Relaxed structures from a DFT study of SiH2(NEt2)2 adsorbed on chlorinated monoclinic HfO2(-111), with 2.3 terminal Cl and 6.9 bridging Cl per nm²

They can include metastable forms and reference structures, such as a clean host or a free molecule. Learned potentials proposed many of the starting structures, and made any amorphous part.

A slab (C8Cl32H22Hf48N2O80Si), relaxed in r2SCAN+rVV10 with the first 56 atoms held:
193
Lattice="14.5298 0 0 -5.9445 12.018 0 0 0 35" pbc="T T F"
Cl 1.987 5.545 5
Cl 9.252 5.545 5
Cl -0.985 11.554 5
Cl 6.28 11.554 5
Cl 0.967 2.341 5.468
Cl 8.232 2.341 5.468
Cl -2.005 8.35 5.468
Cl 5.26 8.35 5.468
Cl -1.559 5.099 5.684
Cl 5.706 5.099 5.684
Cl -4.532 11.108 5.684
Cl 2.733 11.108 5.684
Cl 4.148 2.557 5.99
Cl 11.413 2.557 5.99
Cl 1.176 8.566 5.99
Cl 8.441 8.566 5.99
O 6.225 1.154 7.191
O 13.49 1.154 7.191
Hf -0.781 3.166 7.177
Hf 6.484 3.166 7.177
O 3.253 7.163 7.191
O 10.518 7.163 7.191
Hf -3.753 9.175 7.177
Hf 3.511 9.175 7.177
Hf 4.456 0.179 7.281
Hf 11.721 0.179 7.281
Hf 1.484 6.188 7.281
Hf 8.748 6.188 7.281
O 0.841 4.328 7.472
O 8.105 4.328 7.472
O -2.132 10.337 7.472
O 5.133 10.337 7.472
Hf 2.347 2.973 7.666
Hf 9.612 2.973 7.666
Hf -0.625 8.982 7.666
Hf 6.639 8.982 7.666
O 2.573 0.868 7.759
O 9.838 0.868 7.759
O -0.399 6.877 7.759
O 6.866 6.877 7.759
Hf 0.602 0.134 7.874
Hf 7.867 0.134 7.874
Hf -2.37 6.143 7.874
Hf 4.895 6.143 7.874
O 3.171 4.829 8.121
O 10.436 4.829 8.121
O 0.199 10.838 8.121
O 7.464 10.838 8.121
O 0.607 2.19 8.509
O 7.872 2.19 8.509
O -2.365 8.199 8.509
O 4.9 8.199 8.509
O -1.544 4.259 8.67
O 5.721 4.259 8.67
O -4.517 10.268 8.67
O 2.748 10.268 8.67
O 4.724 0.618 9.388
O 11.989 0.62 9.386
O 1.752 6.627 9.387
O 9.017 6.627 9.387
O 2.837 2.819 9.748
O 10.102 2.82 9.748
O -0.135 8.829 9.748
O 7.129 8.828 9.747
O 0.344 0.134 9.986
O 7.609 0.133 9.985
O -2.627 6.143 9.986
O 4.637 6.141 9.986
Hf 2.748 5.008 10.283
Hf 10.012 5.009 10.283
Hf -0.226 11.018 10.283
Hf 7.04 11.019 10.283
O 0.851 4.241 10.447
O 8.115 4.241 10.446
O -2.122 10.249 10.446
O 5.144 10.249 10.445
Hf 0.937 2.135 10.623
Hf 8.201 2.136 10.62
Hf -2.036 8.147 10.624
Hf 5.229 8.144 10.621
Hf -1.121 4.693 10.666
Hf 6.143 4.691 10.666
Hf -4.094 10.701 10.667
Hf 3.172 10.701 10.665
O -1.039 2.574 10.832
O 6.226 2.571 10.83
O -4.011 8.582 10.832
O 3.254 8.581 10.831
Hf 4.328 1.795 10.981
Hf 11.594 1.798 10.979
Hf 1.357 7.805 10.978
Hf 8.621 7.807 10.978
O 2.435 0.682 11.295
O 9.701 0.683 11.291
O -0.537 6.694 11.294
O 6.729 6.691 11.292
O 4.236 3.991 11.515
O 11.503 3.995 11.515
O 1.266 10.002 11.512
O 8.53 10.002 11.511
O 5.313 0.172 11.885
O 12.578 0.175 11.882
O 2.342 6.182 11.883
O 9.61 6.184 11.883
O 1.366 2.57 12.642
O 8.634 2.572 12.638
O -1.609 8.583 12.647
O 5.657 8.576 12.639
O -0.791 4.627 12.75
O 6.471 4.623 12.748
O 3.502 10.633 12.746
O -3.763 10.633 12.75
O 3.908 1.97 13.144
O 11.174 1.976 13.144
O 0.936 7.983 13.143
O 8.201 7.983 13.142
Hf 2.184 0.663 13.413
Hf 9.451 0.667 13.407
Hf -0.784 6.677 13.409
Hf 6.479 6.673 13.408
O -2.76 5.957 13.509
O 4.504 5.953 13.506
O -5.737 11.966 13.499
O 1.534 11.968 13.501
Hf 4.722 3.836 13.571
Hf 11.988 3.842 13.572
Hf 9.014 9.85 13.571
Hf 1.749 9.852 13.565
O -1.035 2.493 13.812
O 6.233 2.488 13.806
O -4.005 8.499 13.817
O 3.256 8.5 13.814
Hf 5.587 0.626 13.99
Hf 12.852 0.63 13.987
Hf 2.618 6.636 13.986
Hf 9.88 6.637 13.983
Hf 0.578 3.658 14.138
Hf 7.844 3.655 14.134
O 0.84 5.665 14.123
O 8.105 5.659 14.11
Hf 4.871 9.666 14.133
O -2.135 11.669 14.127
O 5.131 11.672 14.113
Hf -2.394 9.665 14.151
Cl 2.934 4.242 15.261
Cl 10.199 4.253 15.266
Cl -0.025 10.266 15.262
Cl 7.218 10.259 15.258
Cl 1.368 1.711 15.605
Cl 8.642 1.712 15.601
Cl -1.583 7.722 15.606
Cl 5.669 7.72 15.601
Cl -1.18 4.473 15.814
Cl 6.087 4.473 15.808
Cl -4.189 10.488 15.792
Cl 3.118 10.484 15.805
Cl 12.379 1.248 16.285
Cl 5.1 1.268 16.276
Cl 2.176 7.236 16.294
Cl 9.387 7.255 16.279
H -1.825 10.336 17.524
H -3.166 8.531 17.97
H 7.272 0.818 18.136
H 0.41 8.81 18.075
H 1.907 9.678 18.294
H -2.933 6.113 18.367
H -1.344 6.886 18.515
H 2.667 11.752 18.534
C 0.992 9.373 18.814
C 7.834 0.373 18.958
C -2.34 6.814 18.96
C -3.015 8.182 18.993
Si -1.471 10.521 18.96
N 0.221 10.549 19.201
H 10.507 8.081 19.418
H 8.334 1.172 19.511
H -1.934 11.846 19.458
H 1.92 7.591 19.611
N -2.258 9.196 19.709
C 0.95 11.613 19.873
H -2.229 6.39 19.96
C 1.341 8.444 19.971
H 6.162 0.285 20.3
H 0.432 8.071 20.446
H 1.938 8.956 20.728
H 1.519 11.204 20.719
C -2.227 9.078 21.161
H -1.963 8.053 21.451
H -4.362 8.856 21.512
H -1.411 9.708 21.535
H -3.779 10.521 21.595
C -3.532 9.486 21.836
H -3.451 9.394 22.922

A slab (C8Cl32H22Hf48N2O80Si), relaxed in r2SCAN+rVV10 with the first 56 atoms held:
193
Lattice="14.5298 0 0 -5.9445 12.018 0 0 0 35" pbc="T T F"
Cl 1.987 5.545 5
Cl 9.252 5.545 5
Cl -0.985 11.554 5
Cl 6.28 11.554 5
Cl 0.967 2.341 5.468
Cl 8.232 2.341 5.468
Cl -2.005 8.35 5.468
Cl 5.26 8.35 5.468
Cl -1.559 5.099 5.684
Cl 5.706 5.099 5.684
Cl -4.532 11.108 5.684
Cl 2.733 11.108 5.684
Cl 4.148 2.557 5.99
Cl 11.413 2.557 5.99
Cl 1.176 8.566 5.99
Cl 8.441 8.566 5.99
O 6.225 1.154 7.191
O 13.49 1.154 7.191
Hf -0.781 3.166 7.177
Hf 6.484 3.166 7.177
O 3.253 7.163 7.191
O 10.518 7.163 7.191
Hf -3.753 9.175 7.177
Hf 3.511 9.175 7.177
Hf 4.456 0.179 7.281
Hf 11.721 0.179 7.281
Hf 1.484 6.188 7.281
Hf 8.748 6.188 7.281
O 0.841 4.328 7.472
O 8.105 4.328 7.472
O -2.132 10.337 7.472
O 5.133 10.337 7.472
Hf 2.347 2.973 7.666
Hf 9.612 2.973 7.666
Hf -0.625 8.982 7.666
Hf 6.639 8.982 7.666
O 2.573 0.868 7.759
O 9.838 0.868 7.759
O -0.399 6.877 7.759
O 6.866 6.877 7.759
Hf 0.602 0.134 7.874
Hf 7.867 0.134 7.874
Hf -2.37 6.143 7.874
Hf 4.895 6.143 7.874
O 3.171 4.829 8.121
O 10.436 4.829 8.121
O 0.199 10.838 8.121
O 7.464 10.838 8.121
O 0.607 2.19 8.509
O 7.872 2.19 8.509
O -2.365 8.199 8.509
O 4.9 8.199 8.509
O -1.544 4.259 8.67
O 5.721 4.259 8.67
O -4.517 10.268 8.67
O 2.748 10.268 8.67
O 4.724 0.618 9.387
O 11.989 0.619 9.388
O 1.752 6.628 9.388
O 9.017 6.628 9.388
O 2.837 2.82 9.748
O 10.103 2.82 9.748
O -0.135 8.828 9.748
O 7.129 8.828 9.748
O 0.344 0.133 9.986
O 7.609 0.133 9.986
O -2.627 6.142 9.986
O 4.637 6.142 9.986
Hf 2.747 5.008 10.283
Hf 10.012 5.01 10.284
Hf -0.225 11.018 10.284
Hf 7.04 11.018 10.284
O 0.85 4.24 10.447
O 8.115 4.241 10.445
O -2.122 10.249 10.447
O 5.143 10.249 10.447
Hf 0.936 2.135 10.622
Hf 8.201 2.136 10.62
Hf -2.036 8.145 10.622
Hf 5.229 8.144 10.621
Hf -1.121 4.692 10.666
Hf 6.144 4.692 10.666
Hf -4.094 10.701 10.666
Hf 3.17 10.7 10.666
O -1.04 2.572 10.832
O 6.226 2.573 10.83
O -4.011 8.581 10.832
O 3.253 8.58 10.83
Hf 4.329 1.797 10.979
Hf 11.593 1.796 10.98
Hf 1.356 7.806 10.98
Hf 8.622 7.806 10.98
O 2.434 0.683 11.293
O 9.7 0.682 11.292
O -0.537 6.692 11.294
O 6.729 6.692 11.293
O 4.238 3.993 11.515
O 11.503 3.994 11.516
O 1.264 10.001 11.515
O 8.53 10.002 11.514
O 5.315 0.175 11.884
O 12.578 0.173 11.885
O 2.34 6.182 11.883
O 9.609 6.183 11.885
O 1.363 2.569 12.643
O 8.636 2.573 12.637
O -1.607 8.581 12.643
O 5.658 8.577 12.641
O 6.475 4.627 12.748
O -3.766 10.634 12.748
O 3.498 10.633 12.748
O -0.791 4.625 12.751
O 3.907 1.972 13.14
O 11.173 1.973 13.145
O 0.933 7.984 13.148
O 8.201 7.983 13.146
Hf 2.184 0.665 13.41
Hf 9.45 0.666 13.407
Hf -0.785 6.675 13.409
Hf 6.48 6.674 13.411
O -2.76 5.956 13.511
O 4.505 5.953 13.506
O -5.737 11.965 13.503
O 1.53 11.965 13.504
Hf 4.725 3.836 13.572
Hf 11.986 3.841 13.572
Hf 1.746 9.851 13.574
Hf 9.015 9.851 13.571
O -1.037 2.491 13.816
O 6.236 2.49 13.799
O -4.005 8.501 13.812
O 3.256 8.498 13.808
Hf 5.586 0.63 13.987
Hf 12.85 0.628 13.989
Hf 2.619 6.634 13.984
Hf 9.882 6.639 13.991
Hf 0.577 3.657 14.139
Hf 7.845 3.657 14.133
O 0.838 5.664 14.126
O 8.106 5.663 14.12
Hf -2.393 9.666 14.141
Hf 4.869 9.664 14.135
O -2.134 11.669 14.114
O 5.129 11.67 14.117
Cl 2.932 4.237 15.257
Cl 10.199 4.247 15.266
Cl -0.037 10.277 15.281
Cl 7.223 10.26 15.263
Cl 1.364 1.708 15.606
Cl 8.637 1.712 15.597
Cl -1.586 7.723 15.606
Cl 5.672 7.724 15.605
Cl -1.181 4.47 15.815
Cl 6.085 4.475 15.805
Cl -4.164 10.485 15.801
Cl 3.105 10.476 15.797
Cl 12.373 1.242 16.291
Cl 5.066 1.298 16.259
Cl 2.197 7.226 16.294
Cl 9.426 7.258 16.291
H 7.533 0.189 17.804
H -0.023 8.75 18.001
H -2.019 11.23 17.992
H 9.773 0.068 18.093
H -2.1 9.462 18.111
H 1.626 9.306 18.154
H 5.801 10.646 18.189
H 4.358 9.62 18.361
C 0.712 9.125 18.726
C -2.153 10.393 18.681
C 4.95 10.408 18.834
H -3.159 10.452 19.105
C 4.104 11.658 19.06
Si 1.31 11.752 19.192
H 1.307 7.123 19.279
N 0.271 10.394 19.29
H 10.66 0.403 19.559
C 0.994 8.048 19.767
H 5.351 10.01 19.768
C -1.097 10.439 19.782
N 2.876 11.407 19.801
H 6.515 0.795 19.936
H 0.108 7.826 20.366
H 1.789 8.371 20.44
H -1.218 11.362 20.354
H -1.268 9.614 20.485
H 3.632 10.072 21.245
C 3.028 10.987 21.188
H 2.036 10.711 21.56
H 10.595 0.286 21.805
C 9.574 0.036 22.097
H 8.979 0.95 22.061
H 3.66 11.702 23.13

A slab (C8Cl32H22Hf48N2O80Si), relaxed in r2SCAN+rVV10 with the first 56 atoms held:
193
Lattice="14.5298 0 0 -5.9445 12.018 0 0 0 35" pbc="T T F"
Cl 1.987 5.545 5
Cl 9.252 5.545 5
Cl -0.985 11.554 5
Cl 6.28 11.554 5
Cl 0.967 2.341 5.468
Cl 8.232 2.341 5.468
Cl -2.005 8.35 5.468
Cl 5.26 8.35 5.468
Cl -1.559 5.099 5.684
Cl 5.706 5.099 5.684
Cl -4.532 11.108 5.684
Cl 2.733 11.108 5.684
Cl 4.148 2.557 5.99
Cl 11.413 2.557 5.99
Cl 1.176 8.566 5.99
Cl 8.441 8.566 5.99
O 6.225 1.154 7.191
O 13.49 1.154 7.191
Hf -0.781 3.166 7.177
Hf 6.484 3.166 7.177
O 3.253 7.163 7.191
O 10.518 7.163 7.191
Hf -3.753 9.175 7.177
Hf 3.511 9.175 7.177
Hf 4.456 0.179 7.281
Hf 11.721 0.179 7.281
Hf 1.484 6.188 7.281
Hf 8.748 6.188 7.281
O 0.841 4.328 7.472
O 8.105 4.328 7.472
O -2.132 10.337 7.472
O 5.133 10.337 7.472
Hf 2.347 2.973 7.666
Hf 9.612 2.973 7.666
Hf -0.625 8.982 7.666
Hf 6.639 8.982 7.666
O 2.573 0.868 7.759
O 9.838 0.868 7.759
O -0.399 6.877 7.759
O 6.866 6.877 7.759
Hf 0.602 0.134 7.874
Hf 7.867 0.134 7.874
Hf -2.37 6.143 7.874
Hf 4.895 6.143 7.874
O 3.171 4.829 8.121
O 10.436 4.829 8.121
O 0.199 10.838 8.121
O 7.464 10.838 8.121
O 0.607 2.19 8.509
O 7.872 2.19 8.509
O -2.365 8.199 8.509
O 4.9 8.199 8.509
O -1.544 4.259 8.67
O 5.721 4.259 8.67
O -4.517 10.268 8.67
O 2.748 10.268 8.67
O 4.725 0.618 9.387
O 11.989 0.617 9.387
O 1.753 6.629 9.385
O 9.017 6.627 9.389
O 2.836 2.817 9.747
O 10.102 2.82 9.748
O -0.135 8.83 9.748
O 7.129 8.828 9.749
O 0.344 0.132 9.986
O 7.609 0.134 9.986
O -2.629 6.143 9.985
O 4.637 6.143 9.985
Hf 2.747 5.009 10.282
Hf 10.012 5.008 10.283
Hf -0.225 11.018 10.284
Hf 7.04 11.017 10.284
O 0.851 4.24 10.443
O 8.115 4.24 10.444
O -2.123 10.249 10.445
O 5.143 10.25 10.447
Hf 0.937 2.134 10.621
Hf 8.2 2.139 10.627
Hf -2.037 8.145 10.621
Hf 5.229 8.144 10.623
Hf -1.119 4.693 10.663
Hf 6.144 4.693 10.667
Hf -4.095 10.699 10.667
Hf 3.171 10.703 10.666
O -1.039 2.573 10.83
O 6.225 2.572 10.833
O -4.012 8.579 10.832
O 3.254 8.583 10.833
Hf 4.329 1.795 10.979
Hf 11.595 1.796 10.978
Hf 1.357 7.807 10.978
Hf 8.619 7.804 10.981
O 2.436 0.68 11.293
O 9.698 0.687 11.294
O -0.537 6.694 11.29
O 6.728 6.692 11.295
O 4.237 3.993 11.505
O 11.505 3.994 11.51
O 1.266 10.004 11.514
O 8.529 9.999 11.517
O 5.314 0.172 11.885
O 12.58 0.173 11.883
O 2.336 6.181 11.881
O 9.602 6.178 11.888
O 1.365 2.567 12.639
O -1.604 8.584 12.64
O 5.659 8.579 12.643
O 8.625 2.578 12.652
O -0.786 4.627 12.744
O 6.477 4.624 12.749
O 3.501 10.638 12.749
O -3.764 10.632 12.751
O 3.908 1.972 13.143
O 11.175 1.975 13.14
O 0.937 7.986 13.143
O 8.2 7.976 13.146
Hf 2.186 0.665 13.409
Hf 9.451 0.671 13.41
Hf -0.787 6.678 13.406
Hf 6.476 6.668 13.412
O -2.757 5.96 13.497
O 4.496 5.962 13.489
O -5.734 11.96 13.507
O 1.531 11.967 13.512
Hf 4.719 3.842 13.564
Hf 11.991 3.841 13.56
Hf 9.015 9.844 13.573
Hf 1.749 9.853 13.57
O -1.033 2.489 13.809
O 6.231 2.49 13.815
O -4.005 8.495 13.809
O 3.256 8.503 13.813
Hf 5.587 0.63 13.992
Hf 12.855 0.628 13.986
Hf 2.613 6.641 13.985
Hf 9.878 6.632 13.986
Hf 0.578 3.66 14.133
O 0.834 5.669 14.121
O 8.099 5.657 14.142
Hf -2.395 9.665 14.137
Hf 4.87 9.668 14.135
O -2.135 11.673 14.126
O 5.131 11.674 14.12
Hf 7.84 3.653 14.168
Cl 2.916 4.245 15.248
Cl 10.227 4.256 15.251
Cl -0.04 10.251 15.263
Cl 7.224 10.254 15.263
Cl 1.374 1.708 15.602
Cl 8.667 1.709 15.608
Cl -1.602 7.716 15.605
Cl 5.661 7.721 15.605
Cl -1.169 4.461 15.813
Cl 5.999 4.485 15.761
Cl -4.154 10.476 15.812
Cl 3.113 10.478 15.815
Cl 5.149 1.242 16.298
Cl 12.397 1.237 16.291
Cl 2.164 7.247 16.292
Cl 9.39 7.281 16.279
H 8.342 4.411 17.21
H 11.509 5.894 17.682
H 6.983 6.13 17.923
H 4.782 4.952 18.425
H 4.659 6.719 18.43
H 11.867 3.215 18.544
H 8.28 2.451 18.645
Si 8.5 3.922 18.615
C -2.77 5.925 18.743
H 10.55 2.13 18.916
H -1.881 5.313 18.904
C 5.103 5.861 18.939
C 6.623 5.97 18.942
H -2.515 6.955 19
N 10.087 4.123 19.228
C 11.056 3.036 19.262
N 7.297 4.786 19.461
H 9.75 6.153 19.469
H 6.919 6.865 19.508
C 10.581 5.45 19.583
H 4.696 5.836 19.952
H 12.307 1.92 20.618
C 11.647 2.789 20.643
H 10.859 5.478 20.645
C 6.991 4.404 20.835
H 5.922 4.179 20.934
H 7.517 3.466 21.045
H 12.236 3.639 20.991
H 10.856 2.602 21.373
H 6.847 6.376 21.745
H 8.463 5.66 21.806
C 7.395 5.441 21.876
H 7.183 5.073 22.881

A slab (C8Cl32H22Hf48N2O80Si), relaxed in r2SCAN+rVV10 with the first 56 atoms held:
193
Lattice="14.5298 0 0 -5.9445 12.018 0 0 0 35" pbc="T T F"
Cl 1.987 5.545 5
Cl 9.252 5.545 5
Cl -0.985 11.554 5
Cl 6.28 11.554 5
Cl 0.967 2.341 5.468
Cl 8.232 2.341 5.468
Cl -2.005 8.35 5.468
Cl 5.26 8.35 5.468
Cl -1.559 5.099 5.684
Cl 5.706 5.099 5.684
Cl -4.532 11.108 5.684
Cl 2.733 11.108 5.684
Cl 4.148 2.557 5.99
Cl 11.413 2.557 5.99
Cl 1.176 8.566 5.99
Cl 8.441 8.566 5.99
O 6.225 1.154 7.191
O 13.49 1.154 7.191
Hf -0.781 3.166 7.177
Hf 6.484 3.166 7.177
O 3.253 7.163 7.191
O 10.518 7.163 7.191
Hf -3.753 9.175 7.177
Hf 3.511 9.175 7.177
Hf 4.456 0.179 7.281
Hf 11.721 0.179 7.281
Hf 1.484 6.188 7.281
Hf 8.748 6.188 7.281
O 0.841 4.328 7.472
O 8.105 4.328 7.472
O -2.132 10.337 7.472
O 5.133 10.337 7.472
Hf 2.347 2.973 7.666
Hf 9.612 2.973 7.666
Hf -0.625 8.982 7.666
Hf 6.639 8.982 7.666
O 2.573 0.868 7.759
O 9.838 0.868 7.759
O -0.399 6.877 7.759
O 6.866 6.877 7.759
Hf 0.602 0.134 7.874
Hf 7.867 0.134 7.874
Hf -2.37 6.143 7.874
Hf 4.895 6.143 7.874
O 3.171 4.829 8.121
O 10.436 4.829 8.121
O 0.199 10.838 8.121
O 7.464 10.838 8.121
O 0.607 2.19 8.509
O 7.872 2.19 8.509
O -2.365 8.199 8.509
O 4.9 8.199 8.509
O -1.544 4.259 8.67
O 5.721 4.259 8.67
O -4.517 10.268 8.67
O 2.748 10.268 8.67
O 4.724 0.619 9.386
O 11.989 0.619 9.388
O 1.752 6.627 9.388
O 9.017 6.627 9.388
O 2.836 2.82 9.748
O 10.102 2.82 9.749
O -0.136 8.828 9.748
O 7.129 8.828 9.748
O 0.344 0.134 9.986
O 7.609 0.133 9.986
O -2.628 6.142 9.986
O 4.637 6.142 9.986
Hf 2.747 5.009 10.284
Hf 10.012 5.009 10.284
Hf -0.225 11.017 10.282
Hf 7.039 11.018 10.284
O 0.85 4.241 10.448
O 8.115 4.24 10.447
O -2.123 10.249 10.446
O 5.143 10.249 10.445
Hf 0.936 2.136 10.622
Hf 8.201 2.136 10.622
Hf -2.037 8.145 10.623
Hf 5.229 8.145 10.622
Hf -1.122 4.692 10.667
Hf 6.143 4.692 10.666
Hf -4.095 10.701 10.666
Hf 3.172 10.702 10.665
O -1.04 2.573 10.833
O 6.225 2.572 10.832
O -4.012 8.581 10.831
O 3.253 8.581 10.832
Hf 4.328 1.796 10.978
Hf 11.593 1.796 10.981
Hf 1.357 7.804 10.98
Hf 8.621 7.805 10.98
O 2.434 0.683 11.293
O 9.7 0.684 11.294
O -0.538 6.692 11.296
O 6.727 6.692 11.294
O 4.237 3.993 11.514
O 11.502 3.994 11.516
O 1.265 10.002 11.512
O 8.529 10.002 11.513
O 5.311 0.172 11.881
O 12.576 0.173 11.885
O 2.342 6.182 11.885
O 9.606 6.182 11.886
O 1.364 2.57 12.643
O 8.632 2.572 12.642
O -1.609 8.579 12.644
O 5.656 8.579 12.643
O 6.472 4.626 12.749
O -3.766 10.634 12.748
O 3.504 10.634 12.748
O -0.792 4.627 12.751
O 3.907 1.972 13.143
O 11.173 1.974 13.146
O 0.936 7.982 13.144
O 8.198 7.982 13.145
Hf 2.183 0.665 13.41
Hf 9.45 0.666 13.411
Hf -0.787 6.676 13.412
Hf 6.477 6.674 13.411
O -2.762 5.957 13.511
O 4.502 5.954 13.508
O -5.738 11.966 13.505
O 1.533 11.967 13.501
Hf 4.72 3.84 13.569
Hf 11.987 3.841 13.572
Hf 1.751 9.85 13.565
Hf 9.011 9.85 13.569
O -1.035 2.492 13.813
O 6.23 2.491 13.808
O -4.009 8.499 13.81
O 3.257 8.499 13.812
Hf 5.587 0.626 13.982
Hf 12.85 0.63 13.991
Hf 2.615 6.637 13.992
Hf 9.879 6.637 13.991
Hf 0.577 3.657 14.14
Hf 7.842 3.655 14.137
O 0.838 5.663 14.123
O 8.101 5.662 14.123
Hf -2.398 9.666 14.14
Hf 4.868 9.666 14.139
O -2.138 11.672 14.124
O 5.128 11.673 14.124
Cl -0.039 10.254 15.243
Cl 2.934 4.245 15.266
Cl 10.197 4.247 15.266
Cl 7.22 10.255 15.261
Cl 1.376 1.71 15.608
Cl 8.634 1.712 15.608
Cl -1.597 7.725 15.61
Cl 5.663 7.719 15.606
Cl -1.181 4.472 15.814
Cl 6.077 4.474 15.807
Cl -4.179 10.482 15.795
Cl 3.104 10.479 15.809
Cl 5.139 1.231 16.278
Cl 12.394 1.245 16.29
Cl 2.151 7.253 16.294
Cl 9.418 7.256 16.291
H -1.696 10.718 17.618
H 4.343 3.441 17.941
H 0.436 9.846 18.073
H 0.884 11.557 18.144
H 3.018 2.332 18.189
H 6.607 3.009 18.234
H -3.141 8.769 18.213
H 2.274 4.717 18.396
H -3.144 11.209 18.468
C -2.198 10.676 18.6
C 3.649 3.065 18.704
C 0.801 10.639 18.73
H -1.573 8.626 19.004
C -2.486 9.223 18.959
H 1.799 10.345 19.063
C 2.779 4.206 19.22
H 7.066 1.684 19.3
C 6.822 2.748 19.272
H 7.701 3.313 19.593
N -1.427 11.393 19.599
H 3.376 4.951 19.75
N 4.394 2.388 19.758
H 2.023 3.826 19.909
H -2.979 9.161 19.931
C -0.121 10.837 19.93
H 2.478 0.761 20.192
C 5.625 3.047 20.172
H 5.456 4.13 20.21
Si 3.955 0.828 20.329
H -0.233 9.877 20.453
H 0.357 11.513 20.644
H 5.855 2.74 21.196
H 4.475 0.798 21.721

A slab (Cl32Hf48O80), relaxed in r2SCAN+rVV10 with the first 56 atoms held:
160
Lattice="14.5298 0 0 -5.9445 12.018 0 0 0 28" pbc="T T F"
Cl 1.987 5.545 5
Cl 9.252 5.545 5
Cl -0.985 11.554 5
Cl 6.28 11.554 5
Cl 0.967 2.341 5.468
Cl 8.232 2.341 5.468
Cl -2.005 8.35 5.468
Cl 5.26 8.35 5.468
Cl -1.559 5.099 5.684
Cl 5.706 5.099 5.684
Cl -4.532 11.108 5.684
Cl 2.733 11.108 5.684
Cl 4.148 2.557 5.99
Cl 11.413 2.557 5.99
Cl 1.176 8.566 5.99
Cl 8.441 8.566 5.99
O 6.225 1.154 7.191
O 13.49 1.154 7.191
Hf -0.781 3.166 7.177
Hf 6.484 3.166 7.177
O 3.253 7.163 7.191
O 10.518 7.163 7.191
Hf -3.753 9.175 7.177
Hf 3.511 9.175 7.177
Hf 4.456 0.179 7.281
Hf 11.721 0.179 7.281
Hf 1.484 6.188 7.281
Hf 8.748 6.188 7.281
O 0.841 4.328 7.472
O 8.105 4.328 7.472
O -2.132 10.337 7.472
O 5.133 10.337 7.472
Hf 2.347 2.973 7.666
Hf 9.612 2.973 7.666
Hf -0.625 8.982 7.666
Hf 6.639 8.982 7.666
O 2.573 0.868 7.759
O 9.838 0.868 7.759
O -0.399 6.877 7.759
O 6.866 6.877 7.759
Hf 0.602 0.134 7.874
Hf 7.867 0.134 7.874
Hf -2.37 6.143 7.874
Hf 4.895 6.143 7.874
O 3.171 4.829 8.121
O 10.436 4.829 8.121
O 0.199 10.838 8.121
O 7.464 10.838 8.121
O 0.607 2.19 8.509
O 7.872 2.19 8.509
O -2.365 8.199 8.509
O 4.9 8.199 8.509
O -1.544 4.259 8.67
O 5.721 4.259 8.67
O -4.517 10.268 8.67
O 2.748 10.268 8.67
O 4.724 0.619 9.387
O 11.989 0.618 9.388
O 1.752 6.627 9.387
O 9.016 6.627 9.387
O 2.837 2.82 9.748
O 10.102 2.819 9.748
O -0.135 8.828 9.748
O 7.129 8.829 9.748
O 0.344 0.133 9.986
O 7.609 0.133 9.986
O -2.628 6.142 9.986
O 4.637 6.142 9.986
Hf 2.747 5.009 10.284
Hf 10.012 5.009 10.284
Hf -0.225 11.018 10.284
Hf 7.04 11.018 10.284
O 0.85 4.24 10.447
O 8.115 4.241 10.447
O -2.122 10.25 10.447
O 5.143 10.25 10.447
Hf 0.937 2.135 10.621
Hf 8.201 2.136 10.621
Hf -2.036 8.145 10.621
Hf 5.229 8.145 10.621
Hf -1.122 4.691 10.666
Hf 6.143 4.692 10.666
Hf -4.094 10.7 10.666
Hf 3.171 10.7 10.666
O -1.039 2.572 10.831
O 6.226 2.573 10.831
O -4.011 8.581 10.831
O 3.253 8.582 10.831
Hf 4.329 1.796 10.98
Hf 11.594 1.796 10.98
Hf 1.357 7.805 10.98
Hf 8.621 7.805 10.98
O 2.435 0.683 11.294
O 9.7 0.683 11.294
O -0.537 6.692 11.294
O 6.727 6.692 11.294
O 4.237 3.993 11.515
O 11.502 3.992 11.515
O 1.265 10.002 11.515
O 8.529 10.002 11.515
O 5.315 0.175 11.884
O 12.579 0.174 11.884
O 2.343 6.184 11.884
O 9.607 6.184 11.884
O 1.365 2.57 12.642
O 8.63 2.57 12.642
O -1.607 8.579 12.641
O 5.658 8.579 12.642
O -0.793 4.625 12.75
O 6.472 4.626 12.75
O -3.766 10.634 12.749
O 3.499 10.634 12.75
O 3.906 1.974 13.146
O 11.171 1.973 13.146
O 0.934 7.982 13.146
O 8.199 7.983 13.146
Hf 2.185 0.665 13.41
Hf 9.45 0.665 13.41
Hf -0.787 6.674 13.41
Hf 6.478 6.674 13.41
O -2.763 5.955 13.507
O 4.502 5.955 13.508
O -5.735 11.964 13.508
O 1.53 11.964 13.508
Hf 4.721 3.841 13.572
Hf 11.985 3.84 13.572
Hf 1.748 9.849 13.572
Hf 9.013 9.85 13.572
O -1.035 2.491 13.809
O 6.23 2.491 13.809
O -4.008 8.5 13.809
O 3.257 8.5 13.809
Hf 5.587 0.629 13.99
Hf 12.852 0.629 13.991
Hf 2.615 6.638 13.99
Hf 9.88 6.638 13.99
Hf 0.577 3.656 14.137
Hf 7.842 3.656 14.137
O 0.839 5.661 14.116
O 8.104 5.661 14.117
Hf -2.395 9.665 14.136
Hf 4.87 9.665 14.137
O -2.133 11.67 14.116
O 5.131 11.67 14.118
Cl 2.933 4.249 15.266
Cl 10.198 4.248 15.266
Cl -0.04 10.257 15.266
Cl 7.225 10.258 15.267
Cl 1.373 1.711 15.604
Cl 8.637 1.711 15.605
Cl -1.601 7.719 15.604
Cl 5.665 7.72 15.605
Cl -1.181 4.471 15.81
Cl 6.083 4.472 15.81
Cl -4.153 10.48 15.81
Cl 3.111 10.479 15.811
Cl 5.117 1.25 16.285
Cl 12.384 1.25 16.285
Cl 2.146 7.258 16.285
Cl 9.411 7.258 16.285
